Relaxed surfaces of NiSe2O7 (P21)

Miller indices refer to the conventional cell with roughly a = 5.0 Å, b = 8.3 Å, c = 7.2 Å, beta = 109.4°. A slab's termination, or an adsorbate's site, needn't be the most stable one. Unless it was free, the lattice is the bulk crystal's, which may come from another functional.

A (001) slab (4 Ni, 28 O and 8 Se atoms), relaxed in r2SCAN+rVV10+U:
40
Lattice="4.9632 0 0 0 8.1705 0 0 0 29.3459" pbc="T T F"
O 2.141 4.539 6.96
Se 1.923 3.747 8.311
O 2.792 2.374 8.547
O 0.352 3.529 8.728
O 2.571 4.945 9.536
Ni 4.352 2.14 9.768
O 3.459 0.475 10.477
O 1.077 1.77 10.789
Se 2.008 0.517 11.211
Se 2.95 4.627 11.224
O 1.283 7.239 11.213
O 3.708 3.186 11.318
O 3.895 5.912 11.521
O 1.561 4.551 12.064
Ni 0.522 6.126 12.768
O 2.298 0.952 12.918
O 4.543 7.72 13.611
O 4.514 4.742 13.924
O 2.075 6.611 14.058
Se 3.003 7.944 14.075
O 0.441 2.526 15.288
Se 4.477 3.859 15.271
O 2.965 0.657 15.423
O 2.937 3.635 15.735
O 0.217 5.038 16.428
Ni 1.994 2.041 16.579
O 0.955 0.466 17.283
O 3.584 1.827 17.826
O 3.771 7.272 18.028
Se 4.529 0.542 18.122
O 1.233 3.154 18.133
Se 0.508 4.603 18.136
O 1.44 5.856 18.558
O 4.02 4.561 18.87
Ni 3.127 6.225 19.578
O 4.908 0.861 19.811
O 2.164 7.615 20.619
O 4.687 6.46 20.799
Se 0.593 7.832 21.036
O 0.376 0.455 22.386

A (10-1) slab (6 Ni, 42 O and 12 Se atoms), relaxed in r2SCAN+rVV10+U:
60
Lattice="7.3064 0 0 0 8.1705 0 0 0 30.1951" pbc="T T F"
O 1.187 3.414 6.993
O 5.172 4.866 7.089
Se 0.882 3.552 8.539
Se 5.188 4.415 8.607
O 6.458 3.181 8.886
O 3.895 3.52 9.072
O 1.067 5.071 9.154
O 1.462 2.368 9.524
O 5.507 5.628 9.685
Ni 3.199 2.254 10.413
Ni 7.278 5.977 10.499
O 4.971 1.556 11.185
O 1.773 6.353 11.425
O 6.674 7.643 11.504
O 2.166 0.897 11.559
O 2.914 3.694 11.733
O 6.929 4.448 11.713
O 4.136 7.219 12.019
Se 5.413 0.291 12.107
Se 2.387 7.612 12.235
Se 2.693 3.523 13.327
Se 6.999 4.32 13.323
O 5.663 0.601 13.683
O 0.969 3.121 13.65
O 2.127 7.654 13.834
O 5.692 3.543 13.856
O 3.335 2.205 14.006
O 2.95 4.946 14.052
O 0.048 5.696 14.116
Ni 5.072 2.043 15.04
Ni 1.762 6.128 15.157
O 3.884 0.861 16.146
O 6.786 1.611 16.082
O 3.499 6.291 16.191
O 1.142 7.629 16.341
O 4.707 3.569 16.363
O 1.17 4.686 16.515
O 5.865 7.206 16.547
Se 7.142 0.235 16.873
Se 4.141 7.609 16.871
Se 4.447 3.526 17.962
Se 1.421 4.376 18.091
O 2.698 3.134 18.178
O 7.212 0.363 18.484
O 3.92 7.779 18.464
O 4.669 4.983 18.638
O 0.16 3.557 18.694
O 5.061 2.267 18.771
O 1.863 5.641 19.012
Ni 6.862 1.891 19.698
Ni 3.636 6.339 19.784
O 1.326 1.543 20.514
O 5.372 6.452 20.674
O 5.767 0.984 21.042
O 2.939 7.606 21.125
O 0.376 7.266 21.311
Se 1.646 0.329 21.591
Se 5.952 7.636 21.658
O 1.662 0.779 23.109
O 5.648 7.5 23.204

A (10-2) slab (8 Ni, 56 O and 16 Se atoms), relaxed in r2SCAN+rVV10+U:
80
Lattice="8.1705 0 0 0 10.1487 0 0 0 29.7508" pbc="T T F"
O 3.695 4.891 6.903
Se 3.644 4.305 8.372
O 4.628 7.688 8.495
O 7.788 8.058 8.496
O 2.415 3.225 8.591
O 5.064 3.757 8.988
O 1.638 9.758 9.182
Ni 2.095 1.491 9.342
O 3.153 5.571 9.547
Se 0.333 8.864 9.652
Se 4.334 6.93 9.857
O 7.262 0.016 10.055
O 3.659 1.253 10.467
O 5.645 6.206 10.549
O 0.8 2.073 10.679
Ni 5.961 4.257 10.687
O 6.271 2.267 10.804
O 3.475 7.8 10.933
Se 7.57 1.361 11.143
O 0.521 8.066 11.061
O 7.589 4.371 11.924
Se 3.546 0.629 11.969
O 4.448 4.137 11.957
O 2.228 9.901 12.273
O 4.98 0.054 12.438
Ni 2.057 7.867 12.368
O 1.609 5.878 12.5
O 7.68 0.813 12.664
O 3.158 2.007 13.051
Se 0.26 5.166 13.055
Se 4.35 3.3 13.343
O 7.228 6.391 13.527
O 3.613 7.646 13.681
O 5.74 2.616 13.836
Ni 6.147 0.594 13.998
O 0.895 8.353 14.002
O 6.333 8.728 14.143
O 0.53 4.237 14.364
O 3.578 4.191 14.438
Se 7.627 7.834 14.534
Se 3.541 7.152 15.222
O 7.664 0.646 15.318
O 4.615 0.6 15.391
O 2.248 6.259 15.613
Ni 2.062 4.243 15.758
O 4.98 6.633 15.754
O 1.654 2.222 15.919
O 7.699 7.34 16.075
O 3.142 8.595 16.23
Se 0.265 1.537 16.413
O 7.244 2.831 16.705
Se 4.345 9.82 16.701
O 3.595 4.025 17.092
O 0.895 4.783 17.318
O 5.694 9.108 17.256
Ni 6.143 7.12 17.388
O 6.314 5.085 17.482
O 3.503 0.467 17.831
O 0.363 0.7 17.798
Se 7.632 4.208 17.787
Se 3.485 3.476 18.612
O 4.606 6.92 18.695
O 7.561 7.187 18.821
O 2.186 2.571 18.951
Ni 1.876 0.581 19.069
O 4.886 2.765 19.076
O 1.561 8.78 19.21
O 7.745 3.584 19.288
O 3.178 4.821 19.701
Se 0.25 8.056 19.9
Se 4.419 6.122 20.104
O 7.239 9.415 20.209
Ni 6.18 3.346 20.414
O 5.725 5.228 20.572
O 0.979 1.083 20.768
O 6.5 1.612 21.165
O 3.704 6.927 21.261
O 0.542 7.296 21.261
Se 7.73 0.533 21.384
O 7.781 10.095 22.853

A (001) slab (6 Ni, 42 O and 12 Se atoms), relaxed in r2SCAN+rVV10+U with the first 28 atoms held:
60
Lattice="4.9632 0 0 0 8.1705 0 0 0 36.2053" pbc="T T F"
O 4.573 7.666 13.698
O 4.536 4.64 13.849
O 2.112 6.542 14.06
Se 3.02 7.89 14.119
Se 4.459 3.804 15.227
O 0.404 2.457 15.286
O 2.944 0.555 15.496
O 2.906 3.581 15.647
O 0.166 5.01 16.357
Ni 1.975 2.021 16.553
O 0.937 0.469 17.334
O 3.551 1.827 17.835
Se 4.49 0.542 18.13
O 1.262 3.175 18.069
Se 0.543 4.627 18.076
O 3.771 7.26 18.136
O 1.482 5.912 18.37
O 4.096 4.555 18.871
Ni 3.058 6.106 19.653
O 4.867 0.924 19.848
O 2.127 7.666 20.558
O 2.089 4.64 20.709
O 4.628 6.542 20.919
Se 0.573 7.89 20.978
O 2.921 2.457 22.145
Se 2.013 3.804 22.086
O 0.497 0.555 22.356
O 0.459 3.581 22.507
O 2.192 4.476 6.958
Se 1.974 3.706 8.322
O 2.84 2.336 8.579
O 0.403 3.493 8.742
O 2.623 4.923 9.527
Ni 4.402 2.119 9.802
O 3.505 0.464 10.534
O 1.123 1.766 10.841
Se 2.985 4.618 11.223
O 1.313 7.235 11.248
Se 2.049 0.506 11.257
O 3.746 3.18 11.33
O 3.924 5.91 11.518
O 1.585 4.539 12.041
Ni 0.542 6.094 12.782
O 2.339 0.921 12.976
O 2.694 5.007 23.23
Ni 4.491 2.009 23.423
O 3.448 0.454 24.165
O 1.109 1.825 24.687
Se 2.984 4.592 24.948
O 1.286 7.266 24.876
Se 2.047 0.533 24.983
O 3.72 3.15 24.957
O 3.91 5.851 25.364
O 1.528 4.55 25.672
Ni 0.63 6.204 26.404
O 2.41 0.839 26.679
O 4.63 7.579 27.463
O 2.192 6.422 27.626
Se 3.059 7.791 27.884
O 2.841 0.391 29.247
